Relaxed structures from a DFT study of an adlayer of CHC on Ni-terminated δ-Ni2Si(100) (axes b < a < c)

They can include metastable forms and reference structures, such as a clean host or a free molecule. Learned potentials proposed many of the starting structures, and made any amorphous part.

A slab (48 Ni and 24 Si atoms), relaxed in rev-vdW-DF2 with the first 32 atoms held:
72
Lattice="10.2355 0 0 -0.551 10.2207 0 0 0 25" pbc="T T F"
Ni 0.311 1.679 6
Ni 7.85 4.234 6
Ni 5.154 6.789 6
Ni 2.457 9.344 6
Ni 4.737 0.949 6.646
Ni 2.041 3.504 6.646
Ni 9.58 6.059 6.646
Ni 6.883 8.614 6.646
Si 9.008 0.055 6.872
Si 6.311 2.61 6.872
Si 3.615 5.165 6.872
Si 0.918 7.72 6.872
Si 2.542 1.332 7.232
Si -0.155 3.887 7.232
Si 7.384 6.443 7.232
Si 4.687 8.998 7.232
Ni 8.507 2.226 7.459
Ni 5.81 4.782 7.459
Ni 3.114 7.337 7.459
Ni 0.417 9.892 7.459
Ni 6.777 0.401 8.104
Ni 4.081 2.956 8.104
Ni 1.384 5.511 8.104
Ni 8.923 8.067 8.104
Ni 0.762 2.154 8.508
Ni 8.3 4.709 8.508
Ni 5.604 7.264 8.508
Ni 2.907 9.819 8.508
Ni 9.268 0.329 9.154
Ni 6.571 2.884 9.154
Ni 3.874 5.439 9.154
Ni 1.178 7.994 9.154
Si 4.997 1.223 9.344
Si 2.301 3.779 9.346
Si 9.84 6.334 9.345
Si 7.143 8.889 9.346
Si 8.732 2.464 9.789
Si 6.035 5.019 9.789
Si 3.338 7.574 9.789
Si 0.642 10.129 9.789
Ni 2.775 1.578 9.925
Ni 0.078 4.134 9.925
Ni 7.617 6.688 9.926
Ni 4.92 9.244 9.926
Ni 7.194 0.84 10.539
Ni 4.496 3.396 10.539
Ni 1.8 5.951 10.539
Ni 9.34 8.506 10.539
Ni 0.349 1.719 11.045
Ni 7.887 4.273 11.045
Ni 5.192 6.829 11.045
Ni 2.494 9.384 11.043
Ni 4.714 0.924 11.574
Ni 2.015 3.477 11.576
Ni 9.555 6.033 11.573
Ni 6.858 8.588 11.576
Ni 8.477 2.192 12.21
Ni 5.777 4.75 12.21
Ni 3.085 7.305 12.211
Ni 0.387 9.861 12.211
Si 2.524 1.311 12.254
Si 6.241 2.536 12.279
Si -0.176 3.868 12.255
Si 3.54 5.088 12.282
Si 7.365 6.42 12.255
Si 0.846 7.644 12.274
Si 4.667 8.979 12.255
Si 8.385 10.197 12.282
Ni 6.735 0.358 12.902
Ni 4.04 2.912 12.902
Ni 1.34 5.468 12.902
Ni 8.882 8.021 12.902
